Relaxed structures: Na2LiRhH6

In Na2LiRhH6, one Na atom in 6 was replaced by Ca or Cd. All runs used one cell of 30 atoms, in which the atoms and the lattice relaxed.

Na2LiRhH6 (P-3m1), relaxed in r2SCAN:
{"group": "P-3m1", "cell": {"a": 5.184, "c": 4.952}, "sites": [["H", "6i", 0.1487, 0.2974, 0.6989], ["Li", "1a", 0, 0, 0], ["Na", "2d", "1/3", "2/3", 0.3529], ["Rh", "1b", 0, 0, 0.5]]}

Na2LiRhH6 (P-3m1), relaxed in PBEsol:
{"group": "P-3m1", "cell": {"a": 5.168, "c": 4.954}, "sites": [["H", "6i", 0.1493, 0.2986, 0.3011], ["Li", "1a", 0, 0, 0], ["Na", "2d", "1/3", "2/3", 0.649], ["Rh", "1b", 0, 0, 0.5]]}

Ca substituting for Na in Na2LiRhH6 (P-3m1), 1 in 6, spin-polarized, relaxed in r2SCAN:
{"group": "R3", "cell": {"a": 8.901, "c": 14.829}, "sites": [["Ca", "3a", 0, 0, 0.5568], ["H", "9b", 0.0004, 0.5221, 0.565], ["H", "9b", 0.0066, 0.5155, 0.2354], ["H", "9b", 0.0079, 0.8175, 0.1005], ["H", "9b", 0.1488, 0.6733, 0.4318], ["H", "9b", 0.1579, 0.8173, 0.2359], ["H", "9b", 0.1598, 0.668, 0.0998], ["Li", "9b", 0.009, 0.6725, 0.0006], ["Na", "3a", 0, 0, 0.2182], ["Na", "3a", 0, 0, 0.8848], ["Na", "9b", 0.0003, 0.3437, 0.4439], ["Rh", "9b", 0.0086, 0.667, 0.1672]]}

Ca substituting for Na in Na2LiRhH6 (P-3m1), 1 in 6, spin-polarized, relaxed in PBEsol:
{"group": "R3", "cell": {"a": 8.851, "c": 14.812}, "sites": [["Ca", "3a", 0, 0, 0.5576], ["H", "9b", 0.0003, 0.5214, 0.5649], ["H", "9b", 0.007, 0.5145, 0.2357], ["H", "9b", 0.0081, 0.8182, 0.1006], ["H", "9b", 0.1493, 0.6735, 0.4319], ["H", "9b", 0.1595, 0.8185, 0.2361], ["H", "9b", 0.1614, 0.6679, 0.0999], ["Li", "9b", 0.0087, 0.6721, 0.0007], ["Na", "3a", 0, 0, 0.2195], ["Na", "3a", 0, 0, 0.8858], ["Na", "9b", 0.0004, 0.3434, 0.442], ["Rh", "9b", 0.0094, 0.667, 0.1674]]}

Ca substituting for Na in Na2LiRhH6 (P-3m1), 1 in 6, spin-polarized, relaxed in HSE06:
{"group": "R3", "cell": {"a": 8.924, "c": 14.875}, "sites": [["Ca", "3a", 0, 0, 0.2225], ["H", "9b", 0.0011, 0.5238, 0.2315], ["H", "9b", 0.0073, 0.8162, 0.7676], ["H", "9b", 0.0079, 0.5168, 0.9017], ["H", "9b", 0.1482, 0.6741, 0.0991], ["H", "9b", 0.1573, 0.8168, 0.902], ["H", "9b", 0.1595, 0.6686, 0.7667], ["Li", "9b", 0.0088, 0.6721, 0.6673], ["Na", "3a", 0, 0, 0.551], ["Na", "3a", 0, 0, 0.8841], ["Na", "9b", 0.0001, 0.3441, 0.1109], ["Rh", "9b", 0.009, 0.667, 0.8339]]}

Cd substituting for Na in Na2LiRhH6 (P-3m1), 1 in 6, relaxed in r2SCAN (doubtful):
{"group": "R3", "cell": {"a": 8.814, "c": 14.947}, "sites": [["Cd", "3a", 0, 0, 0.537], ["H", "9b", 0.0015, 0.512, 0.2361], ["H", "9b", 0.005, 0.8277, 0.429], ["H", "9b", 0.0094, 0.8151, 0.1004], ["H", "9b", 0.1402, 0.8049, 0.9], ["H", "9b", 0.1544, 0.6771, 0.4378], ["H", "9b", 0.1592, 0.8231, 0.2336], ["Li", "9b", 0.0167, 0.6722, 0.3347], ["Na", "3a", 0, 0, 0.22], ["Na", "3a", 0, 0, 0.8885], ["Na", "9b", 0.0109, 0.3337, 0.778], ["Rh", "9b", 0.001, 0.6798, 0.5019]]}

Cd substituting for Na in Na2LiRhH6 (P-3m1), 1 in 6, relaxed in PBEsol:
{"group": "R3", "cell": {"a": 8.765, "c": 14.948}, "sites": [["Cd", "3a", 0, 0, 0.1996], ["H", "9b", 0.0038, 0.5108, 0.9028], ["H", "9b", 0.0041, 0.827, 0.0941], ["H", "9b", 0.0085, 0.8151, 0.7676], ["H", "9b", 0.1388, 0.8043, 0.5675], ["H", "9b", 0.1563, 0.678, 0.1053], ["H", "9b", 0.1612, 0.8243, 0.9003], ["Li", "9b", 0.019, 0.6712, 0.0014], ["Na", "3a", 0, 0, 0.5572], ["Na", "3a", 0, 0, 0.8893], ["Na", "9b", 0.0118, 0.3345, 0.4436], ["Rh", "9b", 0.0013, 0.6815, 0.1687]]}

Cd substituting for Na in Na2LiRhH6 (P-3m1), 1 in 6, relaxed in HSE06:
{"group": "R3", "cell": {"a": 8.841, "c": 14.971}, "sites": [["Cd", "3a", 0, 0, 0.204], ["H", "9b", 0.0008, 0.5126, 0.9023], ["H", "9b", 0.0061, 0.8286, 0.0966], ["H", "9b", 0.0115, 0.8151, 0.7671], ["H", "9b", 0.1396, 0.8032, 0.5664], ["H", "9b", 0.153, 0.6767, 0.1044], ["H", "9b", 0.1598, 0.8209, 0.9002], ["Li", "9b", 0.0172, 0.6724, 0.0013], ["Na", "3a", 0, 0, 0.5538], ["Na", "3a", 0, 0, 0.8857], ["Na", "9b", 0.0112, 0.3334, 0.4453], ["Rh", "9b", 0.0009, 0.6799, 0.1685]]}
